Relaxed structures from a DFT study of MeCpH adsorbed on Sc/Si-terminated ScSi(010) (axes c < a < b)

They can include metastable forms and reference structures, such as a clean host or a free molecule. Learned potentials proposed many of the starting structures, and made any amorphous part.

A slab (C6H8Sc32Si32), relaxed in rev-vdW-DF2 with the first 32 atoms held:
78
Lattice="10.8048 0 0 -0.896 10.7675 0 0 0 25" pbc="T T F"
Sc 0.619 0.673 6
Sc 6.022 0.673 6
Sc 3.096 3.365 6
Sc 8.499 3.365 6
Sc 0.171 6.057 6
Sc 5.574 6.057 6
Sc 2.648 8.749 6
Sc 8.051 8.749 6
Si 3.321 0.673 6.562
Si 8.723 0.673 6.562
Si 0.395 3.365 6.562
Si 5.798 3.365 6.562
Si 2.873 6.057 6.562
Si 8.275 6.057 6.562
Si -0.053 8.749 6.562
Si 5.35 8.749 6.562
Si 4.559 2.019 8.182
Si 9.961 2.019 8.182
Si 1.634 4.711 8.182
Si 7.036 4.711 8.182
Si 4.111 7.403 8.182
Si 9.514 7.403 8.182
Si 1.186 10.095 8.182
Si 6.588 10.095 8.182
Sc 1.858 2.019 8.744
Sc 7.26 2.019 8.744
Sc 4.335 4.711 8.744
Sc 9.738 4.711 8.744
Sc 1.41 7.403 8.744
Sc 6.812 7.403 8.744
Sc 3.887 10.095 8.744
Sc 9.289 10.095 8.744
Sc 9.949 2.006 10.932
Sc 1.625 4.697 10.934
Sc 7.012 4.714 10.942
Sc 4.133 7.396 10.913
Sc 9.515 7.402 10.944
Sc 1.198 10.098 10.939
Sc 6.616 10.098 10.933
Sc 4.54 2.024 10.96
Si 3.915 10.103 11.447
Si 1.851 2.014 11.52
Si 7.239 2.018 11.5
Si 4.308 4.713 11.538
Si 9.727 4.709 11.481
Si 1.414 7.391 11.513
Si 6.828 7.406 11.517
Si 9.305 10.078 11.512
Si 2.744 8.739 12.991
Si 0.58 0.689 13.11
Si 0.138 6.043 13.116
Si 5.985 0.664 13.164
Si 3.074 3.349 13.206
Si 8.478 3.372 13.156
Si 5.557 6.057 13.189
Si 8.109 8.752 13.184
Sc 8.702 0.68 13.575
Sc 0.364 3.365 13.567
Sc 5.786 3.354 13.596
Sc 8.272 6.059 13.588
Sc 5.383 8.756 13.557
Sc 3.221 0.531 13.728
Sc 2.811 6.107 13.68
Sc 0.177 8.809 13.816
H 3.35 9.236 15.583
C 1.316 10.147 15.725
H 1.797 5.648 15.887
H 3.409 6.502 15.879
C 1.674 7.832 15.905
H 2.312 0.438 16.044
C 2.398 9.146 16.149
C 0.067 9.49 16.117
C 0.296 8.109 16.188
C 2.353 6.543 16.25
H 9.922 9.988 16.3
H -0.463 7.353 16.398
H 2.66 9.248 17.233
H 2.474 6.386 17.341

A slab (C6H8Sc32Si32), relaxed in rev-vdW-DF2 with the first 32 atoms held:
78
Lattice="10.8048 0 0 -0.896 10.7675 0 0 0 25" pbc="T T F"
Sc 0.619 0.673 6
Sc 6.022 0.673 6
Sc 3.096 3.365 6
Sc 8.499 3.365 6
Sc 0.171 6.057 6
Sc 5.574 6.057 6
Sc 2.648 8.749 6
Sc 8.051 8.749 6
Si 3.321 0.673 6.562
Si 8.723 0.673 6.562
Si 0.395 3.365 6.562
Si 5.798 3.365 6.562
Si 2.873 6.057 6.562
Si 8.275 6.057 6.562
Si -0.053 8.749 6.562
Si 5.35 8.749 6.562
Si 4.559 2.019 8.182
Si 9.961 2.019 8.182
Si 1.634 4.711 8.182
Si 7.036 4.711 8.182
Si 4.111 7.403 8.182
Si 9.514 7.403 8.182
Si 1.186 10.095 8.182
Si 6.588 10.095 8.182
Sc 1.858 2.019 8.744
Sc 7.26 2.019 8.744
Sc 4.335 4.711 8.744
Sc 9.738 4.711 8.744
Sc 1.41 7.403 8.744
Sc 6.812 7.403 8.744
Sc 3.887 10.095 8.744
Sc 9.289 10.095 8.744
Sc 4.557 2.02 10.944
Sc 9.94 2.027 10.914
Sc 1.643 4.725 10.934
Sc 7.059 4.708 10.942
Sc 4.123 7.416 10.931
Sc 1.174 10.091 10.939
Sc 6.561 10.091 10.933
Sc 9.533 7.399 10.96
Si 9.262 10.087 11.448
Si 1.854 2.031 11.513
Si 7.244 2.016 11.517
Si 4.345 4.712 11.482
Si 9.764 4.71 11.537
Si 1.416 7.408 11.52
Si 6.833 7.404 11.501
Si 3.872 10.111 11.512
Si 0.525 0.684 12.994
Si 3.128 3.378 13.118
Si 2.688 8.732 13.109
Si 5.964 0.671 13.184
Si 8.514 3.366 13.188
Si 0.193 6.074 13.205
Si 5.594 6.051 13.156
Si 8.087 8.759 13.164
Sc 8.689 0.667 13.557
Sc 5.8 3.364 13.588
Sc 2.904 6.057 13.567
Sc 8.286 6.068 13.596
Sc 5.37 8.742 13.575
Sc 0.454 3.318 13.677
Sc 0.048 8.892 13.729
Sc 3.092 0.611 13.818
H 10.728 0.174 15.586
C 1.064 10.034 15.723
C 1.596 1.579 15.915
H -0.142 2.9 15.874
H 1.468 3.761 15.886
H 0.969 8.974 16.038
C 2.314 10.693 16.114
C 0.876 0.262 16.153
C 2.974 1.307 16.192
C 0.913 2.867 16.251
H 3.265 10.198 16.297
H 3.731 2.065 16.403
H 0.615 0.154 17.236
H 0.785 3.03 17.34

A slab (C6H8Sc32Si32), relaxed in rev-vdW-DF2 with the first 32 atoms held:
78
Lattice="10.8048 0 0 -0.896 10.7675 0 0 0 25" pbc="T T F"
Sc 0.619 0.673 6
Sc 6.022 0.673 6
Sc 3.096 3.365 6
Sc 8.499 3.365 6
Sc 0.171 6.057 6
Sc 5.574 6.057 6
Sc 2.648 8.749 6
Sc 8.051 8.749 6
Si 3.321 0.673 6.562
Si 8.723 0.673 6.562
Si 0.395 3.365 6.562
Si 5.798 3.365 6.562
Si 2.873 6.057 6.562
Si 8.275 6.057 6.562
Si -0.053 8.749 6.562
Si 5.35 8.749 6.562
Si 4.559 2.019 8.182
Si 9.961 2.019 8.182
Si 1.634 4.711 8.182
Si 7.036 4.711 8.182
Si 4.111 7.403 8.182
Si 9.514 7.403 8.182
Si 1.186 10.095 8.182
Si 6.588 10.095 8.182
Sc 1.858 2.019 8.744
Sc 7.26 2.019 8.744
Sc 4.335 4.711 8.744
Sc 9.738 4.711 8.744
Sc 1.41 7.403 8.744
Sc 6.812 7.403 8.744
Sc 3.887 10.095 8.744
Sc 9.289 10.095 8.744
Sc 4.554 2.003 10.935
Sc 9.979 2.033 10.934
Sc 1.66 4.72 10.938
Sc 7.044 4.716 10.94
Sc 4.11 7.364 10.936
Sc 9.506 7.436 10.943
Sc 6.593 10.071 10.908
Sc 1.165 10.113 10.961
Si 3.866 10.054 11.431
Si 1.865 2.024 11.538
Si 7.277 2.017 11.502
Si 4.363 4.687 11.526
Si 9.75 4.73 11.468
Si 1.408 7.422 11.498
Si 6.81 7.391 11.523
Si 9.274 10.131 11.547
Si 6.013 0.569 12.951
Si 3.102 3.391 13.144
Si 8.536 3.421 13.091
Si 0.604 0.702 13.215
Si 5.581 5.996 13.193
Si 0.165 6.079 13.153
Si 2.651 8.781 13.164
Si 8.041 8.783 13.198
Sc 0.397 3.402 13.572
Sc 2.865 6.078 13.578
Sc 8.278 6.065 13.586
Sc 5.338 8.719 13.558
Sc -0.048 8.76 13.594
Sc 3.448 0.761 13.73
Sc 8.603 0.774 13.718
Sc 5.829 3.106 13.804
H 5.21 10.629 15.544
C 7.186 1.807 15.678
C 4.84 1.656 15.835
H 3.291 0.086 15.896
H 8.233 1.612 15.997
C 6.096 0.822 16.102
H 2.669 1.771 16.08
C 6.642 3.099 16.093
C 5.252 3.007 16.177
C 3.522 1.104 16.311
H 7.229 3.997 16.286
H 4.574 3.827 16.42
H 6.165 0.566 17.189
H 3.506 0.921 17.404

A slab (C6H8Sc32Si32), relaxed in rev-vdW-DF2 with the first 32 atoms held:
78
Lattice="10.8048 0 0 -0.896 10.7675 0 0 0 25" pbc="T T F"
Sc 0.619 0.673 6
Sc 6.022 0.673 6
Sc 3.096 3.365 6
Sc 8.499 3.365 6
Sc 0.171 6.057 6
Sc 5.574 6.057 6
Sc 2.648 8.749 6
Sc 8.051 8.749 6
Si 3.321 0.673 6.562
Si 8.723 0.673 6.562
Si 0.395 3.365 6.562
Si 5.798 3.365 6.562
Si 2.873 6.057 6.562
Si 8.275 6.057 6.562
Si -0.053 8.749 6.562
Si 5.35 8.749 6.562
Si 4.559 2.019 8.182
Si 9.961 2.019 8.182
Si 1.634 4.711 8.182
Si 7.036 4.711 8.182
Si 4.111 7.403 8.182
Si 9.514 7.403 8.182
Si 1.186 10.095 8.182
Si 6.588 10.095 8.182
Sc 1.858 2.019 8.744
Sc 7.26 2.019 8.744
Sc 4.335 4.711 8.744
Sc 9.738 4.711 8.744
Sc 1.41 7.403 8.744
Sc 6.812 7.403 8.744
Sc 3.887 10.095 8.744
Sc 9.289 10.095 8.744
Sc 9.955 1.993 10.939
Sc 1.622 4.693 10.934
Sc 7.003 4.716 10.943
Sc 4.136 7.401 10.908
Sc 9.51 7.396 10.94
Sc 1.202 10.101 10.935
Sc 6.627 10.099 10.936
Sc 4.54 2.039 10.961
Si 3.927 10.12 11.431
Si 1.854 2.013 11.538
Si 7.242 2.019 11.498
Si 4.298 4.724 11.547
Si 9.72 4.698 11.468
Si 1.414 7.387 11.502
Si 6.824 7.407 11.523
Si 9.316 10.07 11.526
Si 2.752 8.766 12.949
Si 0.595 0.667 13.143
Si 0.119 6.017 13.092
Si 5.99 0.668 13.164
Si 3.067 3.378 13.215
Si 8.477 3.37 13.154
Si 5.539 6.065 13.198
Si 8.113 8.747 13.193
Sc 8.702 0.679 13.578
Sc 0.36 3.362 13.572
Sc 5.787 3.36 13.595
Sc 8.267 6.054 13.586
Sc 5.379 8.763 13.558
Sc 3.244 0.538 13.732
Sc 2.762 6.169 13.717
Sc 0.209 8.742 13.804
H 3.468 8.732 15.539
C 1.615 7.503 15.68
C 1.58 9.855 15.831
H 3.914 0.761 15.893
H 1.891 6.474 15.998
H 2.185 1.239 16.087
C 0.284 7.944 16.097
C 2.512 8.668 16.1
C 0.267 9.337 16.179
C 2.921 0.444 16.311
H -0.564 7.288 16.292
H -0.604 9.948 16.422
H 2.774 8.623 17.186
H 3.108 0.47 17.403

A slab (C6H8Sc32Si32), relaxed in rev-vdW-DF2 with the first 32 atoms held:
78
Lattice="10.8048 0 0 -0.896 10.7675 0 0 0 25" pbc="T T F"
Sc 0.619 0.673 6
Sc 6.022 0.673 6
Sc 3.096 3.365 6
Sc 8.499 3.365 6
Sc 0.171 6.057 6
Sc 5.574 6.057 6
Sc 2.648 8.749 6
Sc 8.051 8.749 6
Si 3.321 0.673 6.562
Si 8.723 0.673 6.562
Si 0.395 3.365 6.562
Si 5.798 3.365 6.562
Si 2.873 6.057 6.562
Si 8.275 6.057 6.562
Si -0.053 8.749 6.562
Si 5.35 8.749 6.562
Si 4.559 2.019 8.182
Si 9.961 2.019 8.182
Si 1.634 4.711 8.182
Si 7.036 4.711 8.182
Si 4.111 7.403 8.182
Si 9.514 7.403 8.182
Si 1.186 10.095 8.182
Si 6.588 10.095 8.182
Sc 1.858 2.019 8.744
Sc 7.26 2.019 8.744
Sc 4.335 4.711 8.744
Sc 9.738 4.711 8.744
Sc 1.41 7.403 8.744
Sc 6.812 7.403 8.744
Sc 3.887 10.095 8.744
Sc 9.289 10.095 8.744
Sc 4.565 2.022 10.94
Sc 9.986 2.027 10.939
Sc 1.632 4.67 10.936
Sc 7.027 4.743 10.943
Sc 4.114 7.378 10.908
Sc 1.18 10.078 10.935
Sc 6.605 10.107 10.934
Sc 9.491 7.42 10.961
Si 1.388 7.36 11.431
Si 1.884 1.993 11.526
Si 7.271 2.037 11.469
Si 4.332 4.698 11.523
Si 9.735 4.728 11.498
Si 6.795 7.438 11.546
Si 3.902 10.091 11.502
Si 9.295 10.098 11.538
Si 2.639 8.643 12.948
Si 0.623 0.696 13.144
Si 6.056 0.727 13.093
Si 3.102 3.302 13.193
Si 8.492 3.385 13.154
Si 0.173 6.087 13.163
Si 5.562 6.089 13.198
Si 8.034 8.776 13.215
Sc 8.722 0.708 13.572
Sc 0.387 3.384 13.578
Sc 5.799 3.372 13.586
Sc 2.86 6.025 13.558
Sc 8.278 6.067 13.594
Sc 0.074 8.834 13.732
Sc 5.228 8.848 13.717
Sc 3.347 0.41 13.806
H 2.734 7.926 15.535
C 3.8 9.877 15.682
C 1.454 9.71 15.83
H -0.086 8.132 15.89
H 4.848 9.689 16
C 4.143 0.397 16.1
C 2.715 8.883 16.098
H -0.717 9.812 16.078
C 2.753 0.295 16.18
H 4.724 1.297 16.298
C 0.14 9.149 16.307
H 2.07 1.109 16.425
H 2.782 8.623 17.184
H 0.125 8.965 17.399
